Relaxed surfaces of WIr2Zn (P4/mmm)

Miller indices refer to the conventional cell with roughly a = 2.8 Å, c = 7.3 Å. A slab's termination, or an adsorbate's site, needn't be the most stable one. Unless it was free, the lattice is the bulk crystal's, which may come from another functional.

A (001) slab (20 Ir, 10 W and 10 Zn atoms), relaxed in HSE06+D4 with the first 20 atoms held:
40
Lattice="2.8252 5.6505 0 -5.6505 2.8252 0 0 0 27.2956" pbc="T T F"
Zn 0 0 6.206
Zn -2.825 2.825 6.206
Zn 0 2.825 6.206
Zn -2.825 5.65 6.206
Zn 0 5.65 6.206
Ir -1.413 1.413 7.868
Ir -4.238 4.238 7.868
Ir -1.413 4.238 7.868
Ir 1.413 4.238 7.868
Ir -1.413 7.063 7.868
W 0 0 9.699
W -2.825 2.825 9.699
W 0 2.825 9.699
W -2.825 5.65 9.699
W 0 5.65 9.699
Ir -1.413 1.413 11.518
Ir -4.238 4.238 11.518
Ir -1.413 4.238 11.518
Ir 1.413 4.238 11.518
Ir -1.413 7.063 11.518
Zn 0 0 13.208
Zn -2.825 2.825 13.208
Zn 0 2.825 13.208
Zn -2.825 5.65 13.208
Zn 0 5.65 13.208
Ir -1.413 1.413 14.909
Ir -4.238 4.238 14.909
Ir -1.413 4.238 14.909
Ir 1.413 4.238 14.909
Ir -1.413 7.063 14.909
W 0 0 16.705
W -2.825 2.825 16.705
W 0 2.825 16.705
W -2.825 5.65 16.705
W 0 5.65 16.705
Ir -1.413 1.413 18.433
Ir -4.238 4.238 18.433
Ir -1.413 4.238 18.433
Ir 1.413 4.238 18.433
Ir -1.413 7.063 18.433

A (001) slab with H2O added as an adsorbate (2 H, 20 Ir, 1 O, 10 W and 10 Zn atoms), relaxed in HSE06+D4 with the first 20 atoms held:
43
Lattice="2.8252 5.6505 0 -5.6505 2.8252 0 0 0 27.2956" pbc="T T F"
Zn 0 0 6.206
Zn -2.825 2.825 6.206
Zn 0 2.825 6.206
Zn -2.825 5.65 6.206
Zn 0 5.65 6.206
Ir -1.413 1.413 7.868
Ir -4.238 4.238 7.868
Ir -1.413 4.238 7.868
Ir 1.413 4.238 7.868
Ir -1.413 7.063 7.868
W 0 0 9.699
W -2.825 2.825 9.699
W 0 2.825 9.699
W -2.825 5.65 9.699
W 0 5.65 9.699
Ir -1.413 1.413 11.518
Ir -4.238 4.238 11.518
Ir -1.413 4.238 11.518
Ir 1.413 4.238 11.518
Ir -1.413 7.063 11.518
Zn -0.001 0.005 13.214
Zn -2.82 2.828 13.213
Zn 0 2.824 13.219
Zn -2.832 5.649 13.213
Zn 0.003 5.644 13.212
Ir -1.415 1.409 14.925
Ir -4.236 4.236 14.928
Ir -1.415 4.241 14.922
Ir 1.415 4.239 14.927
Ir -1.411 7.063 14.885
W -2.839 2.805 16.719
W -0.014 2.829 16.695
W -2.795 5.675 16.724
W -0.025 5.672 16.727
W -2.803 8.452 16.72
Ir -1.392 1.406 18.441
Ir -1.421 4.215 18.444
Ir 1.396 4.242 18.435
Ir -4.233 4.259 18.428
Ir -1.409 7.064 18.485
H -3.539 2.408 20.836
O -1.422 7.404 20.783
H -2.239 7.913 20.854

A (001) slab with NH3 added as an adsorbate (3 H, 20 Ir, 1 N, 10 W and 10 Zn atoms), relaxed in HSE06+D4 with the first 20 atoms held:
44
Lattice="2.8252 5.6505 0 -5.6505 2.8252 0 0 0 27.2956" pbc="T T F"
Zn 0 0 6.206
Zn -2.825 2.825 6.206
Zn 0 2.825 6.206
Zn -2.825 5.65 6.206
Zn 0 5.65 6.206
Ir -1.413 1.413 7.868
Ir -4.238 4.238 7.868
Ir -1.413 4.238 7.868
Ir 1.413 4.238 7.868
Ir -1.413 7.063 7.868
W 0 0 9.699
W -2.825 2.825 9.699
W 0 2.825 9.699
W -2.825 5.65 9.699
W 0 5.65 9.699
Ir -1.413 1.413 11.518
Ir -4.238 4.238 11.518
Ir -1.413 4.238 11.518
Ir 1.413 4.238 11.518
Ir -1.413 7.063 11.518
Zn -2.823 2.818 13.21
Zn -0.003 2.832 13.21
Zn 2.818 5.648 13.21
Zn -2.818 5.653 13.209
Zn 0 5.651 13.217
Ir -1.409 1.415 14.923
Ir -4.238 4.239 14.872
Ir -1.416 4.235 14.921
Ir 1.415 4.235 14.922
Ir -1.415 7.067 14.921
W 0.026 2.803 16.72
W -5.625 2.852 16.719
W -2.853 2.85 16.718
W -2.847 5.623 16.719
W -0.002 5.651 16.684
Ir -1.438 1.419 18.43
Ir -1.388 4.231 18.432
Ir 1.42 4.263 18.431
Ir -1.418 7.039 18.432
Ir -4.239 4.239 18.489
N -4.224 4.227 20.665
H 0.5 1.184 21.007
H -3.566 3.535 21
H -3.948 5.144 20.992
